Relaxed structures: MoNbS2Se2

In MoNbS2Se2, a fraction x of the Mo atoms was replaced by W. Every composition used one cell of 12 atoms with 2 of these sites, and the atoms and the lattice relaxed.

MoNbS2Se2 (Amm2), relaxed in r2SCAN+D3(BJ) (our DFT code):
{"group": "Amm2", "cell": {"a": 12.542, "b": 3.319, "c": 5.746}, "sites": [["Mo", "2b", 0.5, 0, 0.7216], ["Nb", "2a", 0, 0, 0.0558], ["S", "4c", 0.1241, 0, 0.722], ["Se", "4c", 0.3686, 0, 0.0549]]}

MoNbS2Se2 (Amm2), relaxed in rVV10 (our DFT code):
{"group": "Amm2", "cell": {"a": 12.643, "b": 3.366, "c": 5.829}, "sites": [["Mo", "2b", 0.5, 0, 0.5561], ["Nb", "2a", 0, 0, 0.89], ["S", "4c", 0.1247, 0, 0.5564], ["Se", "4c", 0.367, 0, 0.8894]]}

MoNbS2Se2 (Amm2), relaxed in BEEF-vdW (VASP):
{"group": "Amm2", "cell": {"a": 13.338, "b": 3.344, "c": 5.791}, "sites": [["Mo", "2b", 0.5, 0, 0.5557], ["Nb", "2a", 0, 0, 0.8903], ["S", "4c", 0.1174, 0, 0.5567], ["Se", "4c", 0.3746, 0, 0.8891]]}

MoWNb2S4Se4 (Pmm2), relaxed in rVV10 (our DFT code):
{"group": "Pmm2", "cell": {"a": 3.365, "b": 12.656, "c": 5.827}, "sites": [["Mo", "1d", 0.5, 0.5, 0.1375], ["Nb", "1a", 0, 0, 0.9725], ["Nb", "1c", 0.5, 0, 0.4734], ["S", "2g", 0, 0.1247, 0.6392], ["S", "2h", 0.5, 0.1245, 0.1394], ["Se", "2g", 0, 0.3666, 0.972], ["Se", "2h", 0.5, 0.3669, 0.4722], ["W", "1b", 0, 0.5, 0.64]]}

MoWNb2S4Se4 (Pmm2), relaxed in BEEF-vdW (VASP):
{"group": "Pmm2", "cell": {"a": 3.343, "b": 13.352, "c": 5.79}, "sites": [["Mo", "1d", 0.5, 0.5, 0.1377], ["Nb", "1a", 0, 0, 0.9696], ["Nb", "1c", 0.5, 0, 0.4758], ["S", "2g", 0, 0.1179, 0.6384], ["S", "2h", 0.5, 0.1166, 0.1397], ["Se", "2g", 0, 0.3742, 0.9721], ["Se", "2h", 0.5, 0.3745, 0.4724], ["W", "1b", 0, 0.5, 0.6403]]}

MoWNb2S4Se4 (Pmm2), relaxed in HSE06+D3(BJ) (our DFT code):
{"group": "Pmm2", "cell": {"a": 3.257, "b": 12.098, "c": 5.641}, "sites": [["Mo", "1d", 0.5, 0.5, 0.1379], ["Nb", "1a", 0, 0, 0.9637], ["Nb", "1c", 0.5, 0, 0.4812], ["S", "2g", 0, 0.1306, 0.637], ["S", "2h", 0.5, 0.1264, 0.1415], ["Se", "2g", 0, 0.3633, 0.9729], ["Se", "2h", 0.5, 0.3636, 0.4716], ["W", "1b", 0, 0.5, 0.6401]]}

WNbS2Se2 (Amm2), relaxed in r2SCAN+D3(BJ) (our DFT code):
{"group": "Amm2", "cell": {"a": 12.565, "b": 3.316, "c": 5.742}, "sites": [["Nb", "2a", 0, 0, 0.0557], ["S", "4c", 0.1239, 0, 0.722], ["Se", "4c", 0.3682, 0, 0.0549], ["W", "2b", 0.5, 0, 0.7216]]}

WNbS2Se2 (Amm2), relaxed in rVV10 (our DFT code):
{"group": "Amm2", "cell": {"a": 12.667, "b": 3.363, "c": 5.824}, "sites": [["Nb", "2a", 0, 0, 0.8901], ["S", "4c", 0.1245, 0, 0.5564], ["Se", "4c", 0.3664, 0, 0.8893], ["W", "2b", 0.5, 0, 0.556]]}

WNbS2Se2 (Amm2), relaxed in BEEF-vdW (VASP):
{"group": "Amm2", "cell": {"a": 13.362, "b": 3.342, "c": 5.787}, "sites": [["Nb", "2a", 0, 0, 0.8899], ["S", "4c", 0.1172, 0, 0.5562], ["Se", "4c", 0.3741, 0, 0.8896], ["W", "2b", 0.5, 0, 0.5562]]}

WNbS2Se2 (Amm2), relaxed in HSE06+D3(BJ) (our DFT code):
{"group": "Amm2", "cell": {"a": 12.108, "b": 3.257, "c": 5.637}, "sites": [["Nb", "2a", 0, 0, 0.8907], ["S", "4c", 0.1284, 0, 0.5568], ["Se", "4c", 0.3629, 0, 0.8889], ["W", "2b", 0.5, 0, 0.5555]]}
